Relaxed structures: Fd-3m HfW2(100) on P-3m1 CaI2(0001)

3 cells of HfW2(100) on 5 of CaI2(0001), with [001] along [1-100]; the film is strained by +2.5% and −1.4% in the plane and −0.4% along its normal. The learned potential PET-MAD placed the film on the substrate, for up to three pairs of terminations. DFT then relaxed up to 6 Å on each side of the interface, with the rest of the substrate held and the rest of the film rigid, and the same atoms of each slab alone.

The interface (15 Ca, 21 Hf, 30 I and 42 W atoms), relaxed in r2SCAN+rVV10:
108
Lattice="0 7.7468 0 -11.1816 -3.8734 0 0 0 46.08" pbc="T T F"
I -8.947 -2.585 7.105
I -6.711 1.289 7.105
I -2.238 1.289 7.105
I -4.475 5.162 7.105
I -0.002 5.162 7.105
Ca -8.949 -0.005 8.871
Ca -4.476 -0.005 8.871
Ca -6.713 3.868 8.871
Ca -2.24 3.868 8.871
Ca -0.004 7.742 8.871
I -6.71 -1.291 10.648
I -8.946 2.583 10.648
I -4.473 2.583 10.648
I -0.001 2.583 10.648
I -2.237 6.456 10.648
I -8.945 -2.582 14.112
I -6.709 1.291 14.112
I -2.236 1.291 14.112
I -4.473 5.165 14.112
I 0 5.165 14.112
Ca -8.945 0 15.891
Ca -4.473 0 15.891
Ca 0 0 15.891
Ca -6.709 3.873 15.891
Ca -2.236 3.873 15.891
I -6.709 -1.291 17.671
I -8.945 2.582 17.671
I -4.473 2.582 17.671
I 0 2.582 17.671
I -2.236 6.456 17.671
I -6.732 1.279 20.814
I -4.364 5.123 20.87
I -9.181 -2.688 21.257
I -1.996 1.076 21.408
I -0.016 5.394 21.366
Ca -6.656 3.901 22.517
Ca -4.605 -0.039 22.578
Ca -8.88 0.007 22.667
Ca -2.232 3.787 22.715
Ca -0.029 7.732 24.027
I -6.724 -1.366 24.446
I -4.543 2.465 24.422
I -8.468 2.508 24.549
I -2.776 6.187 24.621
I -11.095 -0.773 24.75
W -9.342 -0.393 27.108
W -1.802 -0.409 27.068
W -7.694 1.408 27.096
W -0.187 1.399 27.073
W -5.472 3.442 27.071
W -3.858 5.261 27.146
Hf -6.589 -1.444 27.943
Hf -2.84 2.411 27.985
Hf -10.331 2.471 27.959
W -9.363 -2.418 28.807
W -3.799 -0.464 28.825
W -5.649 1.476 28.799
W -7.511 3.389 28.795
W -0.048 3.418 28.85
W -1.915 5.331 28.823
Hf -8.441 0.502 29.82
Hf -0.987 0.494 29.83
Hf -4.723 4.366 29.826
W -7.513 -2.406 30.723
W -5.647 -0.47 30.724
W -3.787 1.462 30.73
W -9.373 3.411 30.727
W -1.923 3.405 30.738
W -0.054 5.344 30.733
Hf -10.303 -1.444 31.681
Hf -6.58 2.435 31.669
Hf -2.85 6.31 31.683
W -7.51 -0.469 32.615
W -9.374 1.467 32.615
W -1.92 1.467 32.615
W -3.783 3.404 32.615
W -5.647 5.341 32.615
W -0.056 7.278 32.615
Hf -4.715 0.499 33.556
Hf -8.442 4.372 33.556
Hf -0.988 4.372 33.556
W -9.371 -0.466 34.499
W -1.917 -0.466 34.499
W -7.511 1.465 34.498
W -0.057 1.465 34.498
W -5.644 3.408 34.499
W -3.784 5.338 34.498
Hf -6.578 -1.438 35.453
Hf -10.305 2.435 35.453
Hf -2.851 2.435 35.453
W -9.366 -2.401 36.377
W -3.787 -0.474 36.376
W -5.639 1.472 36.377
W -7.514 3.4 36.376
W -0.06 3.4 36.376
W -1.912 5.346 36.377
Hf -8.438 0.499 37.303
Hf -0.984 0.499 37.303
Hf -4.711 4.372 37.303
W -7.499 -2.391 38.229
W -5.651 -0.48 38.226
W -3.772 1.482 38.229
W -9.378 3.393 38.226
W -1.924 3.393 38.226
W -0.044 5.356 38.229
Hf -10.302 -1.434 38.944
Hf -6.574 2.439 38.944
Hf -2.847 6.313 38.944

The strained slab of Fd-3m HfW2(100) alone (21 Hf and 42 W atoms), relaxed in r2SCAN+rVV10:
63
Lattice="0 7.7468 0 -11.1816 -3.8734 0 0 0 25.6" pbc="T T F"
W -9.343 -0.35 6.889
W -1.889 -0.35 6.889
W -7.536 1.334 6.888
W -0.082 1.333 6.888
W -5.616 3.523 6.889
W -3.809 5.207 6.888
Hf -6.576 -1.445 7.725
Hf -10.303 2.429 7.725
Hf -2.849 2.429 7.725
W -9.368 -2.413 8.598
W -3.784 -0.477 8.597
W -5.641 1.461 8.598
W -7.512 3.397 8.598
W -0.057 3.397 8.597
W -1.914 5.334 8.598
Hf -8.44 0.492 9.576
Hf -0.986 0.492 9.576
Hf -4.713 4.365 9.576
W -7.509 -2.411 10.499
W -5.645 -0.479 10.499
W -3.782 1.463 10.498
W -9.372 3.394 10.499
W -1.917 3.394 10.499
W -0.054 5.336 10.498
Hf -10.304 -1.445 11.452
Hf -6.577 2.428 11.452
Hf -2.85 6.302 11.452
W -7.508 -0.477 12.384
W -9.372 1.46 12.384
W -1.918 1.46 12.384
W -3.781 3.397 12.384
W -5.645 5.333 12.384
W -0.054 7.27 12.384
Hf -4.713 0.492 13.325
Hf -8.44 4.365 13.325
Hf -0.986 4.365 13.325
W -9.369 -0.473 14.267
W -1.915 -0.473 14.267
W -7.509 1.458 14.267
W -0.055 1.458 14.267
W -5.642 3.4 14.267
W -3.782 5.331 14.267
Hf -6.576 -1.446 15.222
Hf -10.303 2.428 15.222
Hf -2.849 2.428 15.222
W -9.364 -2.409 16.146
W -3.785 -0.481 16.145
W -5.637 1.465 16.146
W -7.512 3.392 16.145
W -0.058 3.393 16.145
W -1.91 5.338 16.146
Hf -8.436 0.492 17.071
Hf -0.982 0.492 17.071
Hf -4.709 4.365 17.071
W -7.497 -2.398 17.998
W -5.649 -0.488 17.995
W -3.769 1.475 17.998
W -9.376 3.386 17.995
W -1.922 3.386 17.995
W -0.042 5.349 17.998
Hf -10.3 -1.442 18.713
Hf -6.572 2.432 18.713
Hf -2.845 6.305 18.713

The interface (15 Ca, 21 Hf, 30 I and 42 W atoms), relaxed in r2SCAN+rVV10:
108
Lattice="0 7.7468 0 -11.1816 -3.8734 0 0 0 46.08" pbc="T T F"
I -8.947 -2.585 6.937
I -6.711 1.289 6.937
I -2.238 1.289 6.937
I -4.475 5.162 6.937
I -0.002 5.162 6.937
Ca -8.949 -0.005 8.703
Ca -4.476 -0.005 8.703
Ca -6.713 3.868 8.703
Ca -2.24 3.868 8.703
Ca -0.004 7.742 8.703
I -6.71 -1.291 10.48
I -8.946 2.583 10.48
I -4.473 2.583 10.48
I -0.001 2.583 10.48
I -2.237 6.456 10.48
I -8.945 -2.582 13.944
I -6.709 1.291 13.944
I -2.236 1.291 13.944
I -4.473 5.165 13.944
I 0 5.165 13.944
Ca -8.945 0 15.724
Ca -4.473 0 15.724
Ca 0 0 15.724
Ca -6.709 3.873 15.724
Ca -2.236 3.873 15.724
I -6.709 -1.291 17.503
I -8.945 2.582 17.503
I -4.473 2.582 17.503
I 0 2.582 17.503
I -2.236 6.456 17.503
I -6.685 1.32 20.844
I -8.955 -2.643 20.878
I -2.236 1.282 20.928
I -0.027 5.122 20.938
I -4.481 5.194 20.883
Ca -8.85 -0.036 22.58
Ca -4.523 0.024 22.68
Ca -6.678 3.884 22.659
Ca -2.34 3.863 22.688
Ca 0 7.694 22.653
I -11.156 -1.287 24.31
I -8.903 2.519 24.428
I -6.732 -1.311 24.47
I -4.517 2.56 24.504
I -2.276 6.474 24.456
Hf -0.036 2.536 27.299
Hf -7.54 2.557 27.268
Hf -3.726 6.413 27.269
W -8.404 -2.242 28.03
W -6.546 -0.398 27.963
W -4.716 1.616 27.958
W -10.311 3.466 28.022
W -2.854 3.461 28.023
W -0.957 5.492 28.018
Hf -9.357 0.606 28.98
Hf -1.906 0.609 28.98
Hf -5.631 4.481 28.966
W -4.712 -0.358 29.841
W -6.551 1.575 29.841
W -8.433 3.511 29.848
W -2.83 5.452 29.846
W -10.275 -2.297 29.857
W -0.987 3.511 29.856
Hf -7.491 -1.325 30.787
Hf -3.771 2.542 30.785
Hf -0.041 6.416 30.795
W -10.297 -0.361 31.747
W -2.846 -0.361 31.742
W -8.417 1.576 31.742
W -0.966 1.577 31.747
W -6.567 3.509 31.742
W -4.695 5.454 31.741
Hf -5.631 0.608 32.678
Hf -9.358 4.481 32.678
Hf -1.904 4.481 32.678
W -8.426 -0.36 33.619
W -10.29 1.576 33.619
W -2.836 1.576 33.619
W -4.699 3.513 33.619
W -6.563 5.45 33.619
W -0.972 7.386 33.619
Hf -7.494 2.544 34.582
Hf -0.04 2.544 34.582
Hf -3.767 6.417 34.582
W -8.425 -2.296 35.512
W -6.561 -0.363 35.512
W -4.698 1.578 35.512
W -10.289 3.51 35.512
W -2.834 3.51 35.512
W -0.97 5.451 35.512
Hf -9.355 0.608 36.461
Hf -1.9 0.608 36.461
Hf -5.627 4.481 36.461
W -10.28 -2.302 37.404
W -4.697 -0.358 37.405
W -6.553 1.571 37.404
W -8.425 3.515 37.405
W -0.97 3.515 37.405
W -2.826 5.444 37.404
Hf -7.49 -1.329 38.273
Hf -3.763 2.545 38.273
Hf -0.036 6.418 38.273
W -10.229 -0.265 39.111
W -2.774 -0.265 39.111
W -8.48 1.497 39.116
W -1.026 1.497 39.116
W -6.501 3.608 39.111
W -4.753 5.37 39.116

The strained slab of Fd-3m HfW2(100) alone (21 Hf and 42 W atoms), relaxed in r2SCAN+rVV10:
63
Lattice="0 7.7468 0 -11.1816 -3.8734 0 0 0 25.6" pbc="T T F"
Hf -7.495 2.545 6.881
Hf -0.04 2.545 6.881
Hf -3.768 6.418 6.881
W -8.424 -2.248 7.605
W -6.565 -0.409 7.604
W -4.697 1.625 7.605
W -10.293 3.465 7.604
W -2.838 3.465 7.604
W -0.969 5.499 7.605
Hf -9.359 0.608 8.567
Hf -1.904 0.608 8.567
Hf -5.631 4.481 8.567
W -10.278 -2.297 9.443
W -4.711 -0.361 9.443
W -6.551 1.577 9.443
W -8.438 3.512 9.443
W -0.984 3.513 9.443
W -2.824 5.45 9.443
Hf -7.495 -1.329 10.386
Hf -3.768 2.545 10.386
Hf -0.041 6.418 10.386
W -10.298 -0.363 11.339
W -2.844 -0.363 11.339
W -8.419 1.578 11.339
W -0.965 1.578 11.339
W -6.571 3.511 11.339
W -4.692 5.452 11.339
Hf -5.631 0.608 12.273
Hf -9.358 4.481 12.273
Hf -1.904 4.481 12.273
W -8.427 -0.36 13.214
W -10.29 1.576 13.214
W -2.836 1.576 13.214
W -4.699 3.513 13.214
W -6.563 5.45 13.214
W -0.972 7.386 13.214
Hf -7.495 2.544 14.177
Hf -0.04 2.544 14.177
Hf -3.767 6.417 14.177
W -8.425 -2.296 15.107
W -6.562 -0.363 15.107
W -4.698 1.578 15.107
W -10.289 3.51 15.107
W -2.834 3.51 15.107
W -0.971 5.451 15.107
Hf -9.355 0.608 16.057
Hf -1.9 0.608 16.057
Hf -5.628 4.481 16.057
W -10.281 -2.303 16.999
W -4.698 -0.358 17
W -6.553 1.571 16.999
W -8.425 3.515 17
W -0.97 3.515 17
W -2.826 5.444 16.999
Hf -7.491 -1.329 17.869
Hf -3.763 2.545 17.869
Hf -0.036 6.418 17.869
W -10.229 -0.265 18.706
W -2.774 -0.265 18.706
W -8.48 1.496 18.712
W -1.026 1.496 18.712
W -6.502 3.608 18.706
W -4.753 5.37 18.712
